Relaxed structures from a DFT study of S on Zr's site in free-standing monolayer 1T-ZrS2

They can include metastable forms and reference structures, such as a clean host or a free molecule. Learned potentials proposed many of the starting structures, and made any amorphous part.

A slab (S73Zr35), relaxed in HSE06:
108
Lattice="22.0655 0 0 -11.0328 19.1093 0 0 0 19" pbc="T T F"
S 9.16 1.046 7.848
S 12.906 1.046 7.846
S 11.033 4.227 7.82
S 5.487 7.407 7.848
S 9.178 7.44 7.82
S 12.888 7.44 7.819
S 16.579 7.407 7.845
S -3.679 10.614 7.816
S 0.001 10.597 7.803
S 3.681 10.614 7.816
S 7.361 10.653 7.847
S 14.706 10.653 7.847
S -1.853 13.809 7.804
S 1.854 13.809 7.803
S 0 16.988 7.817
S 7.285 4.205 7.884
S 14.781 4.205 7.882
S -1.81 7.381 7.893
S 1.812 7.381 7.894
S 11.033 10.698 7.883
S -5.545 13.848 7.895
S 5.546 13.849 7.893
S -3.733 16.986 7.895
S 3.734 16.986 7.893
S 5.349 0.991 8.07
S 16.717 0.99 8.067
S 3.533 4.136 8.071
S 18.533 4.135 8.067
S 9.218 13.981 8.069
S 12.849 13.981 8.07
S 0.001 4.152 8.193
S -7.435 17.031 8.195
S 7.436 17.032 8.192
S 1.633 0.941 8.273
S 20.435 0.941 8.271
S 11.034 17.223 8.271
S 0.001 -0.002 9.19
Zr 11.033 6.369 9.218
Zr 0.001 12.738 9.207
Zr 7.347 0.013 9.313
Zr 14.719 0.013 9.311
Zr 9.183 3.183 9.266
Zr 12.883 3.183 9.264
Zr 3.687 6.354 9.314
Zr 7.35 6.359 9.266
Zr 14.717 6.359 9.264
Zr 18.38 6.354 9.31
Zr -5.513 9.555 9.266
Zr -1.843 9.558 9.255
Zr 1.844 9.558 9.256
Zr 5.515 9.555 9.267
Zr 9.2 9.564 9.264
Zr 12.866 9.564 9.264
Zr -3.676 12.732 9.256
Zr 3.677 12.732 9.255
Zr 7.373 12.739 9.312
Zr 14.694 12.739 9.313
Zr -1.832 15.925 9.257
Zr 1.833 15.925 9.255
Zr 0 19.106 9.267
Zr 5.474 3.159 9.395
Zr 16.591 3.16 9.39
Zr 0.001 6.402 9.399
Zr 11.033 12.788 9.394
Zr -5.487 15.907 9.401
Zr 5.488 15.907 9.399
Zr -1.762 3.242 9.805
Zr 1.763 3.243 9.808
Zr -9.104 15.96 9.808
Zr 9.106 15.961 9.806
Zr -7.342 19.012 9.808
Zr 7.343 19.013 9.804
S 11.034 2.122 10.686
S 9.206 5.314 10.679
S 12.861 5.314 10.677
S -3.678 8.521 10.703
S 3.68 8.523 10.705
S 7.355 8.493 10.686
S 11.033 8.479 10.678
S 14.712 8.492 10.685
S 0 8.571 10.738
S -5.49 11.659 10.705
S -1.822 11.685 10.671
S 1.824 11.686 10.671
S 5.492 11.661 10.704
S -3.607 14.821 10.739
S 0.001 14.843 10.671
S 3.61 14.822 10.738
S -1.81 18.033 10.705
S 1.813 18.033 10.704
S 7.397 2.122 10.756
S 14.671 2.121 10.754
S 5.536 5.344 10.756
S 16.531 5.342 10.753
S 9.173 11.642 10.755
S 12.893 11.642 10.756
S -1.865 5.479 10.922
S 1.865 5.48 10.924
S -7.219 14.752 10.924
S 7.22 14.754 10.922
S -5.353 17.983 10.924
S 5.355 17.984 10.922
S 3.744 2.161 11.012
S 18.322 2.161 11.008
S 11.032 14.785 11.011
S -0.001 2.308 11.196
S -9.033 17.955 11.197
S 9.035 17.956 11.193

A slab (S73Zr35, charge -1, net moment 1 μB), relaxed in r2SCAN+rVV10:
108
Lattice="22.0701 0 0 -11.035 19.1132 0 0 0 19" pbc="T T F"
S 9.211 1.058 7.816
S 11.063 4.241 7.801
S 14.766 4.202 7.844
S 7.368 4.254 7.804
S -1.818 7.403 7.798
S 1.84 7.42 7.816
S 5.522 7.449 7.815
S 12.889 7.442 7.786
S 16.568 7.413 7.777
S 9.204 7.46 7.8
S -3.678 10.619 7.763
S 0.009 10.615 7.784
S 3.683 10.633 7.826
S 14.704 10.643 7.777
S 11.022 10.686 7.844
S -5.533 13.837 7.798
S -1.838 13.814 7.784
S 1.854 13.813 7.838
S -3.69 16.997 7.817
S 0.015 16.987 7.826
S 12.911 1.043 7.853
S 1.988 1.148 7.867
S 5.52 1.059 7.853
S 18.468 4.137 7.921
S -0.032 4.191 7.932
S 3.677 4.251 7.853
S 7.358 10.66 7.852
S 5.521 13.845 7.928
S 12.817 13.926 7.922
S -7.422 16.99 7.932
S 3.715 16.972 7.929
S 16.67 0.962 8.045
S 9.168 13.956 8.046
S 20.236 0.869 8.065
S 10.87 17.089 8.066
S 7.386 17.006 8.199
S 10.81 18.982 8.924
Zr 9.2 3.187 9.236
Zr 18.405 6.336 9.212
Zr 7.36 6.374 9.236
Zr 11.044 6.376 9.217
Zr 14.731 6.363 9.225
Zr -1.844 9.543 9.211
Zr 1.838 9.545 9.246
Zr -5.512 9.559 9.208
Zr 12.876 9.576 9.225
Zr -3.693 12.746 9.211
Zr -0.014 12.734 9.225
Zr 14.689 12.771 9.212
Zr -1.85 15.933 9.247
Zr 7.33 0.017 9.269
Zr 11.021 0.001 9.274
Zr 14.704 0.011 9.34
Zr 5.513 3.183 9.25
Zr 12.891 3.188 9.268
Zr 16.6 3.156 9.338
Zr 3.68 6.34 9.268
Zr 0.028 6.356 9.28
Zr 5.511 9.544 9.274
Zr 9.206 9.57 9.268
Zr 3.664 12.722 9.306
Zr 7.36 12.728 9.34
Zr 11.033 12.797 9.338
Zr 1.815 15.926 9.306
Zr -5.517 15.96 9.281
Zr 3.623 0.016 9.386
Zr 1.826 3.13 9.386
Zr 5.464 15.897 9.447
Zr -1.73 3.177 9.558
Zr -9.149 16.026 9.559
Zr 9.088 15.943 9.799
Zr 7.318 19.012 9.798
S -3.684 8.496 10.645
S -5.519 11.675 10.645
S 7.387 2.142 10.698
S 11.037 2.136 10.696
S 5.548 5.327 10.697
S 9.218 5.322 10.669
S 12.885 5.329 10.675
S 16.56 5.344 10.7
S 1.864 5.379 10.745
S -0.014 8.518 10.682
S 3.674 8.51 10.697
S 7.367 8.49 10.695
S 11.057 8.494 10.675
S 14.725 8.501 10.652
S 5.487 11.646 10.744
S -1.857 11.67 10.652
S 1.799 11.663 10.699
S 12.908 11.669 10.7
S -3.666 14.842 10.683
S -0.035 14.839 10.7
S -5.446 18.039 10.746
S -1.829 18.04 10.698
S 1.795 18.042 10.744
S 14.688 2.142 10.76
S 3.751 2.166 10.793
S -1.84 5.398 10.77
S 9.199 11.649 10.76
S -7.281 14.821 10.771
S 3.589 14.814 10.801
S 0.056 2.21 10.856
S 18.377 2.189 10.922
S 11.084 14.82 10.923
S -9.095 18.058 10.855
S 7.217 14.739 10.955
S 5.339 17.995 10.955
S 8.967 17.919 11.237

A slab (S73Zr35, charge -1, net moment 1 μB), relaxed in r2SCAN+rVV10:
108
Lattice="22.0701 0 0 -11.035 19.1132 0 0 0 19" pbc="T T F"
S 2.034 1.131 7.788
S 5.58 1.078 7.931
S 3.767 4.342 7.905
S 9.239 1.07 7.994
S -0.087 4.259 7.966
S 7.401 4.285 7.987
S 11.067 4.263 8.036
S -1.866 7.439 8.036
S 1.858 7.455 8.024
S -3.687 10.618 8.049
S -5.523 13.793 8.041
S -1.836 13.79 8.044
S -7.362 16.949 7.992
S -3.671 16.96 7.998
S 0.018 16.974 8.042
S 12.9 1.064 8.055
S 14.741 4.239 8.094
S 18.357 4.231 8.07
S 12.887 7.436 8.07
S 16.546 7.427 8.063
S 5.525 7.461 8.056
S 9.211 7.457 8.059
S 0.006 10.621 8.051
S 3.686 10.632 8.087
S 7.353 10.636 8.113
S 11.028 10.625 8.084
S 14.71 10.616 8.06
S 1.853 13.796 8.088
S 5.522 13.812 8.147
S 9.155 13.803 8.147
S 12.856 13.793 8.067
S 10.944 16.928 8.133
S 3.701 16.965 8.115
S 16.629 1.026 8.195
S 20.269 0.983 8.241
S 7.321 17.045 8.235
Zr 1.931 3.158 9.134
Zr 5.546 3.158 9.372
Zr 9.203 3.182 9.436
Zr 0.038 6.375 9.42
Zr -7.424 19.107 9.384
Zr -3.708 19.106 9.385
S 21.841 0.393 9.502
Zr 12.867 3.187 9.498
Zr -1.905 3.299 9.504
Zr -3.706 6.419 9.501
Zr 3.692 6.371 9.504
Zr 7.359 6.375 9.472
Zr 11.032 6.384 9.496
Zr 14.706 6.375 9.524
Zr -5.54 9.596 9.499
Zr -1.838 9.564 9.475
Zr 1.842 9.563 9.5
Zr 5.533 9.564 9.529
Zr 9.199 9.574 9.529
Zr 12.871 9.579 9.507
Zr -7.392 12.803 9.498
Zr -3.696 12.756 9.49
Zr -0.009 12.752 9.501
Zr 11.039 12.783 9.524
Zr -5.555 15.945 9.473
Zr -1.855 15.934 9.468
Zr 1.835 15.928 9.525
Zr -9.265 16.047 9.499
Zr -0.014 19.104 9.468
Zr 3.673 19.102 9.495
Zr 16.53 3.155 9.582
Zr 3.678 12.735 9.561
Zr 7.378 12.764 9.611
Zr 5.527 15.889 9.625
Zr 9.235 15.982 9.613
Zr 7.335 19.02 9.865
S 0.05 2.049 10.763
S 7.348 2.124 10.85
S 3.65 2.182 10.763
S 1.833 5.224 10.806
S -5.495 18.086 10.849
S 11.019 2.124 10.911
S -1.808 5.333 10.934
S 5.529 5.277 10.883
S 9.196 5.293 10.909
S 12.869 5.306 10.947
S -3.671 8.499 10.937
S -0.005 8.467 10.906
S 3.664 8.474 10.943
S 14.718 8.503 10.95
S -5.514 11.683 10.936
S -1.848 11.672 10.928
S -7.338 14.876 10.93
S -3.68 14.876 10.912
S -0.028 14.865 10.938
S -9.095 18.099 10.865
S -1.853 18.063 10.884
S 1.81 18.059 10.941
S 14.684 2.118 10.976
S 18.424 2.204 11.038
S 16.56 5.336 10.965
S 7.361 8.472 10.954
S 11.045 8.485 10.953
S 5.49 11.647 11.003
S 1.81 11.661 10.961
S 9.218 11.66 10.999
S 12.887 11.68 10.955
S 3.624 14.847 11.01
S 11.073 14.85 11.005
S 7.312 14.82 11.066
S 5.391 18.022 11.094
S 9.038 17.915 11.212

A slab (S73Zr35, charge -1, net moment 1 μB), relaxed in r2SCAN+rVV10:
108
Lattice="22.0701 0 0 -11.035 19.1132 0 0 0 19" pbc="T T F"
S 10.772 18.964 7.729
S 2.119 1.223 8.1
S 11.054 4.239 8.135
S 14.743 4.208 8.137
S -1.813 7.412 8.094
S 1.857 7.427 8.138
S 12.881 7.437 8.1
S 16.56 7.417 8.073
S 9.198 7.454 8.135
S -3.675 10.62 8.074
S 0.017 10.618 8.115
S 14.704 10.633 8.073
S 11.016 10.664 8.138
S -5.522 13.837 8.094
S -1.831 13.818 8.114
S -3.675 17.008 8.138
S 20.082 0.894 8.166
S 12.897 1.04 8.178
S 5.541 1.07 8.18
S 9.216 1.063 8.16
S -0.01 4.195 8.205
S 18.465 4.152 8.18
S 3.697 4.264 8.181
S 7.372 4.257 8.151
S 5.528 7.45 8.16
S 3.685 10.63 8.167
S 7.349 10.649 8.178
S 1.851 13.811 8.178
S 5.505 13.829 8.246
S 12.828 13.916 8.18
S -7.407 17.006 8.205
S 0.013 16.989 8.167
S 3.693 16.966 8.247
S 10.817 16.95 8.17
S 16.628 0.964 8.294
S 9.149 13.92 8.294
S 7.33 16.974 8.415
Zr 18.399 6.335 9.49
Zr 11.044 6.376 9.544
Zr 14.73 6.36 9.532
Zr -1.843 9.541 9.523
Zr -5.512 9.559 9.515
Zr 12.873 9.576 9.532
Zr -3.694 12.747 9.522
Zr 14.687 12.766 9.49
Zr 7.325 0.024 9.605
Zr 11.018 0.002 9.62
Zr 16.602 3.148 9.588
Zr 5.509 3.18 9.587
Zr 9.2 3.188 9.585
Zr 12.892 3.186 9.589
Zr 3.684 6.333 9.605
Zr 0.034 6.357 9.567
Zr 7.361 6.373 9.585
Zr 1.841 9.544 9.584
Zr 5.511 9.541 9.62
Zr 9.205 9.572 9.59
Zr -0.016 12.733 9.562
Zr 3.662 12.721 9.645
Zr 11.028 12.803 9.588
Zr -1.849 15.935 9.584
Zr 1.813 15.925 9.645
Zr -5.512 15.965 9.568
Zr 3.602 0.01 9.704
Zr 14.7 0.008 9.651
Zr 1.811 3.115 9.703
Zr 7.358 12.727 9.651
Zr -1.718 3.182 9.806
Zr 5.46 15.894 9.752
Zr -9.137 16.033 9.806
Zr 9.084 15.966 9.994
Zr 7.334 18.998 9.993
S -3.686 8.482 10.945
S -5.533 11.68 10.945
S 7.384 2.141 11.042
S 11.047 2.14 11.035
S 5.546 5.325 11.042
S 9.226 5.327 11.013
S 12.895 5.331 10.995
S 16.571 5.329 10.98
S -1.838 5.366 11.042
S -0.024 8.499 10.996
S 3.671 8.508 11.039
S 7.377 8.498 11.035
S 11.064 8.503 10.995
S 14.726 8.502 10.956
S -1.869 11.663 10.973
S 1.795 11.659 11.038
S 12.9 11.687 10.98
S -7.307 14.838 11.043
S -3.687 14.843 10.996
S -0.041 14.838 11.038
S -1.832 18.039 11.038
S 0.03 2.142 11.075
S 14.713 2.147 11.057
S 3.734 2.156 11.118
S 18.393 2.162 11.139
S 1.848 5.366 11.053
S 5.499 11.657 11.078
S 9.216 11.669 11.056
S 3.597 14.819 11.13
S 11.069 14.848 11.139
S -5.464 18.03 11.053
S 1.808 18.047 11.078
S -9.166 18.069 11.075
S 7.252 14.776 11.233
S 5.387 18.006 11.233
S 9.143 18.022 11.271

A slab (S73Zr35, charge -1, net moment 1 μB), relaxed in HSE06:
108
Lattice="22.0655 0 0 -11.0328 19.1093 0 0 0 19" pbc="T T F"
S 2.03 1.134 7.814
S 5.579 1.077 7.946
S 3.773 4.343 7.918
S 9.237 1.07 8.001
S -0.085 4.26 7.977
S 7.4 4.284 8
S 11.064 4.262 8.043
S -1.863 7.437 8.044
S 1.862 7.452 8.036
S -7.357 16.948 8.001
S -3.67 16.955 8.005
S 0.017 16.969 8.044
S 12.896 1.063 8.056
S 14.739 4.237 8.098
S 18.354 4.232 8.072
S 12.885 7.433 8.077
S 16.544 7.425 8.069
S 5.526 7.457 8.071
S 9.209 7.452 8.07
S -3.685 10.615 8.057
S 0.008 10.616 8.06
S 3.687 10.625 8.097
S 7.352 10.629 8.123
S 11.026 10.619 8.092
S 14.709 10.61 8.068
S -5.519 13.788 8.05
S -1.835 13.784 8.051
S 1.853 13.787 8.092
S 12.857 13.784 8.074
S 10.944 16.896 8.127
S 3.701 16.958 8.113
S 16.624 1.024 8.194
S 20.276 0.984 8.249
S 5.521 13.803 8.151
S 9.153 13.791 8.151
S 7.315 17.04 8.231
Zr 1.943 3.16 9.14
Zr 5.55 3.154 9.38
Zr 9.203 3.179 9.438
Zr 0.042 6.375 9.422
Zr -7.423 19.098 9.399
Zr -3.707 19.099 9.386
S -0.232 0.41 9.5
Zr 12.865 3.185 9.494
Zr -1.909 3.308 9.501
Zr -3.707 6.421 9.499
Zr 3.696 6.37 9.511
Zr 7.36 6.371 9.481
Zr 11.031 6.382 9.498
Zr 14.704 6.372 9.523
Zr -5.539 9.595 9.5
Zr -1.837 9.562 9.476
Zr 1.843 9.561 9.505
Zr 5.535 9.562 9.535
Zr 9.199 9.57 9.53
Zr 12.87 9.576 9.508
Zr -0.01 12.748 9.502
Zr -7.39 12.8 9.499
Zr -3.695 12.753 9.492
Zr 11.038 12.78 9.523
Zr -5.554 15.939 9.474
Zr -1.855 15.928 9.466
Zr 1.835 15.922 9.516
Zr -9.263 16.044 9.497
Zr -0.015 19.097 9.463
Zr 3.67 19.094 9.486
Zr 16.525 3.151 9.577
Zr 3.678 12.729 9.56
Zr 7.379 12.76 9.611
Zr 5.526 15.879 9.618
Zr 9.238 15.979 9.599
Zr 7.327 19.005 9.856
S 0.045 2.046 10.752
S 7.352 2.12 10.847
S 3.651 2.185 10.765
S 1.834 5.225 10.804
S -5.487 18.078 10.847
S 11.021 2.12 10.901
S -1.808 5.332 10.927
S 5.53 5.274 10.884
S 9.199 5.289 10.907
S 12.868 5.301 10.939
S -3.669 8.495 10.931
S -0.005 8.465 10.901
S 3.665 8.473 10.943
S 11.045 8.481 10.948
S 14.716 8.499 10.943
S -5.51 11.677 10.932
S -1.846 11.668 10.923
S 12.884 11.675 10.948
S -7.333 14.869 10.923
S -3.676 14.871 10.906
S -0.025 14.861 10.928
S -9.076 18.081 10.868
S -1.848 18.057 10.875
S 1.813 18.052 10.927
S 14.682 2.113 10.962
S 18.42 2.203 11.021
S 16.557 5.332 10.955
S 7.363 8.47 10.953
S 5.488 11.645 10.997
S 1.811 11.659 10.956
S 9.218 11.655 10.992
S 3.623 14.843 10.997
S 11.067 14.846 10.995
S 7.31 14.816 11.052
S 5.386 18.013 11.08
S 9.034 17.917 11.186

A slab (S73Zr35, charge -2), relaxed in r2SCAN+rVV10:
108
Lattice="22.0701 0 0 -11.035 19.1132 0 0 0 19" pbc="T T F"
S 1.967 1.14 7.64
S 5.553 1.071 7.62
S 9.213 1.065 7.632
S 7.369 4.276 7.624
S 11.059 4.257 7.642
S 12.886 7.446 7.642
S 16.571 7.395 7.639
S -3.664 10.591 7.613
S 14.711 10.612 7.611
S -5.509 13.806 7.601
S -1.818 13.794 7.624
S -3.663 16.989 7.613
S 12.891 1.057 7.693
S 14.756 4.208 7.708
S 3.675 4.276 7.669
S -1.819 7.387 7.671
S 1.83 7.417 7.692
S 5.512 7.468 7.683
S 9.199 7.478 7.651
S 0.016 10.599 7.66
S 3.682 10.64 7.713
S 7.349 10.688 7.731
S 11.019 10.697 7.69
S 1.865 13.801 7.709
S 12.831 13.88 7.703
S 10.921 16.938 7.675
S -7.385 16.956 7.664
S 0.024 16.979 7.66
S 18.453 4.113 7.796
S -0.075 4.18 7.775
S 5.52 13.866 7.816
S 3.716 16.965 7.795
S 16.638 0.98 7.934
S 9.168 13.983 7.893
S 20.125 0.793 7.996
S 7.346 17.077 8.07
S 10.51 18.584 8.873
Zr 5.495 3.175 9.044
Zr -3.684 12.732 9.038
Zr 14.699 12.756 9.016
Zr 3.592 0.016 9.066
Zr 7.322 0.012 9.074
Zr 11.018 0.001 9.1
Zr 1.81 3.061 9.137
Zr 9.188 3.189 9.055
Zr 12.876 3.187 9.12
Zr 3.668 6.331 9.135
Zr 18.409 6.304 9.081
Zr 7.348 6.383 9.079
Zr 11.034 6.387 9.068
Zr 14.726 6.362 9.089
Zr -5.506 9.544 9.061
Zr -1.836 9.521 9.084
Zr 1.844 9.534 9.133
Zr 9.196 9.598 9.111
Zr 12.868 9.586 9.079
Zr -0.003 12.727 9.093
Zr -1.838 15.927 9.074
Zr -5.496 15.959 9.062
Zr 14.701 0.005 9.184
Zr 16.576 3.145 9.219
Zr 0.027 6.316 9.16
Zr 5.524 9.569 9.152
Zr 3.681 12.733 9.199
Zr 7.393 12.813 9.234
Zr 11.019 12.838 9.167
Zr 1.83 15.931 9.161
Zr -9.108 15.999 9.304
Zr -1.729 3.104 9.43
Zr 5.504 15.906 9.366
Zr 9.229 16.2 9.546
Zr 7.309 19.022 9.785
S 7.37 2.136 10.504
S 11.01 2.135 10.531
S 5.551 5.301 10.533
S 9.207 5.318 10.508
S 12.867 5.335 10.531
S -3.687 8.485 10.51
S 11.052 8.506 10.525
S 14.719 8.509 10.507
S -5.516 11.675 10.475
S -1.863 11.666 10.507
S 12.917 11.692 10.527
S -3.672 14.841 10.494
S -0.047 14.842 10.548
S -5.468 18.035 10.511
S -1.847 18.038 10.515
S 3.744 2.12 10.554
S 14.651 2.148 10.626
S 1.867 5.324 10.584
S -1.843 5.366 10.635
S 16.545 5.354 10.573
S -0.015 8.498 10.558
S 3.68 8.498 10.572
S 7.379 8.493 10.556
S 1.797 11.661 10.579
S 5.502 11.661 10.627
S 9.231 11.675 10.617
S -7.262 14.815 10.55
S -9.057 18.011 10.605
S 1.755 18.045 10.591
S 0.072 2.172 10.689
S 3.577 14.821 10.681
S 11.111 14.892 10.712
S 18.351 2.228 10.836
S 7.301 14.812 10.774
S 5.238 18.002 10.841
S 8.601 17.791 11.399

A slab (S73Zr35, charge -2), relaxed in r2SCAN+rVV10:
108
Lattice="22.0701 0 0 -11.035 19.1132 0 0 0 19" pbc="T T F"
S 1.964 1.134 7.6
S 5.541 1.054 7.609
S 9.217 1.052 7.62
S 11.069 4.243 7.612
S 3.687 4.272 7.605
S 7.378 4.257 7.587
S -1.83 7.414 7.596
S 1.838 7.431 7.608
S 12.891 7.441 7.614
S 16.555 7.416 7.594
S 5.521 7.453 7.615
S 9.211 7.46 7.611
S -3.685 10.618 7.576
S 0.007 10.62 7.595
S 3.683 10.639 7.637
S 14.698 10.633 7.596
S -5.534 13.826 7.602
S -1.837 13.813 7.598
S -3.684 16.99 7.615
S 0.02 16.983 7.642
S 12.912 1.042 7.67
S 18.443 4.145 7.71
S -0.058 4.213 7.675
S 14.77 4.203 7.668
S 7.359 10.654 7.665
S 11.025 10.686 7.669
S 1.856 13.816 7.657
S 5.52 13.854 7.744
S 12.806 13.904 7.718
S -7.423 16.957 7.685
S 3.725 16.967 7.747
S 20.116 0.901 7.767
S 10.818 16.982 7.803
S 16.679 0.967 7.872
S 9.177 13.952 7.875
S 7.402 17.005 8.016
S 10.389 18.768 8.828
Zr 5.495 3.172 9.005
Zr 9.196 3.179 9.03
Zr 18.401 6.33 9.013
Zr 7.352 6.372 9.028
Zr 11.042 6.373 9.038
Zr -1.844 9.542 9.019
Zr -5.516 9.56 9.032
Zr -3.696 12.749 9.023
Zr -0.008 12.739 9.043
Zr 14.679 12.775 9.018
Zr 3.567 0.025 9.069
Zr 7.319 0.012 9.067
Zr 11.039 -0.001 9.086
Zr 1.806 3.082 9.062
Zr 12.896 3.174 9.077
Zr 0.033 6.348 9.067
Zr 3.671 6.333 9.062
Zr 14.732 6.354 9.057
Zr 1.843 9.547 9.056
Zr 5.517 9.557 9.081
Zr 9.198 9.576 9.078
Zr 12.869 9.579 9.057
Zr 3.681 12.734 9.125
Zr -1.847 15.937 9.061
Zr 1.834 15.934 9.129
Zr -5.528 15.971 9.076
Zr 14.761 0.003 9.157
Zr 16.607 3.128 9.162
Zr 7.378 12.772 9.15
Zr 11.012 12.811 9.166
Zr -1.734 3.175 9.321
Zr 5.501 15.919 9.295
Zr -9.165 16.031 9.332
Zr 7.503 18.997 9.628
Zr 9.152 16.08 9.652
S 7.366 2.145 10.481
S 11.03 2.137 10.505
S 3.72 2.152 10.516
S 1.856 5.341 10.505
S 5.54 5.307 10.479
S 9.206 5.314 10.472
S 12.88 5.322 10.497
S 16.569 5.344 10.519
S -3.681 8.493 10.457
S -0.015 8.508 10.482
S 3.671 8.498 10.498
S 7.363 8.48 10.503
S 11.049 8.49 10.497
S 14.726 8.501 10.479
S -5.522 11.68 10.459
S -1.859 11.669 10.463
S 1.8 11.66 10.513
S 12.912 11.673 10.522
S -3.676 14.848 10.487
S -0.037 14.842 10.515
S -1.84 18.045 10.503
S -5.484 18.054 10.511
S 14.693 2.145 10.582
S 0.043 2.207 10.598
S -1.837 5.392 10.553
S 5.486 11.639 10.556
S 9.199 11.645 10.582
S -7.29 14.829 10.56
S 3.592 14.814 10.623
S 1.795 18.045 10.56
S -9.11 18.054 10.605
S 18.414 2.191 10.735
S 11.104 14.838 10.746
S 5.36 18.017 10.744
S 7.234 14.727 10.751
S 8.569 17.679 11.424

A slab (S73Zr35, charge -2), relaxed in r2SCAN+rVV10:
108
Lattice="22.0701 0 0 -11.035 19.1132 0 0 0 19" pbc="T T F"
S 2.286 1.319 7.782
S -1.817 7.427 7.948
S 16.548 7.416 7.936
S 14.697 10.624 7.935
S -5.512 13.827 7.947
S 19.988 0.847 7.974
S 5.648 1.102 8.003
S -0.013 4.223 7.96
S 14.724 4.199 8.033
S 18.403 4.152 7.994
S 3.779 4.34 8.003
S 7.414 4.28 8.049
S 12.869 7.43 7.99
S 1.873 7.451 8.024
S -3.668 10.625 7.953
S 0.024 10.631 8.032
S 10.998 10.652 8.032
S -1.816 13.819 8.032
S 12.798 13.862 7.992
S 10.728 16.891 7.975
S -7.383 16.992 7.96
S -3.646 17.01 8.024
S 12.898 1.031 8.121
S 9.249 1.066 8.081
S 11.06 4.24 8.056
S 5.547 7.477 8.08
S 9.203 7.459 8.055
S 3.688 10.647 8.116
S 7.341 10.654 8.119
S 1.857 13.814 8.143
S 0.029 16.985 8.116
S 16.591 0.952 8.2
S 5.489 13.83 8.216
S 9.12 13.894 8.2
S 3.687 16.953 8.217
S 10.803 18.982 8.181
S 7.3 16.956 8.347
Zr 18.415 6.309 9.339
Zr 14.672 12.793 9.338
Zr 3.613 0.051 9.388
Zr 1.85 3.104 9.386
Zr 5.524 3.189 9.444
Zr 0.024 6.323 9.409
Zr 14.737 6.359 9.407
Zr -1.848 9.53 9.412
Zr -5.516 9.557 9.374
Zr 12.877 9.583 9.405
Zr -3.706 12.748 9.411
Zr -5.548 15.974 9.41
Zr 7.327 0.017 9.503
Zr -1.714 3.089 9.515
Zr 16.608 3.141 9.477
Zr 9.207 3.187 9.504
Zr 12.898 3.184 9.512
Zr 3.678 6.337 9.504
Zr 7.365 6.38 9.503
Zr 11.049 6.379 9.465
Zr 1.833 9.534 9.502
Zr 9.207 9.578 9.511
Zr -0.021 12.731 9.505
Zr 11.025 12.811 9.474
Zr -1.862 15.934 9.503
Zr -9.217 16.086 9.512
Zr 11.022 0.001 9.562
Zr 14.713 0.004 9.607
Zr 5.511 9.544 9.561
Zr 3.662 12.721 9.621
Zr 7.359 12.738 9.603
Zr 1.813 15.925 9.62
Zr 5.473 15.902 9.733
Zr 9.117 15.976 9.885
Zr 7.362 19.019 9.883
S 0.054 2.124 10.79
S -1.839 5.304 10.833
S -3.697 8.464 10.807
S 14.731 8.506 10.83
S -5.554 11.681 10.807
S 12.911 11.693 10.849
S -7.362 14.87 10.832
S -9.17 18.098 10.789
S 3.715 2.146 10.895
S 7.373 2.145 10.937
S 1.833 5.313 10.873
S 5.544 5.313 10.937
S 9.232 5.331 10.935
S 12.911 5.343 10.903
S 16.582 5.336 10.851
S -0.04 8.462 10.875
S 11.083 8.511 10.902
S -1.895 11.649 10.876
S -3.727 14.847 10.875
S -5.516 18.045 10.874
S 11.05 2.149 10.969
S 14.724 2.166 10.982
S 18.418 2.197 11.006
S 3.661 8.495 10.961
S 7.385 8.495 10.968
S 1.776 11.64 10.983
S 5.5 11.647 11.037
S 9.238 11.669 10.979
S -0.066 14.831 10.983
S 11.113 14.851 11.005
S -1.848 18.036 10.962
S 1.801 18.053 11.038
S 3.592 14.817 11.107
S 7.28 14.772 11.174
S 5.4 18.031 11.174
S 9.115 18.004 11.218
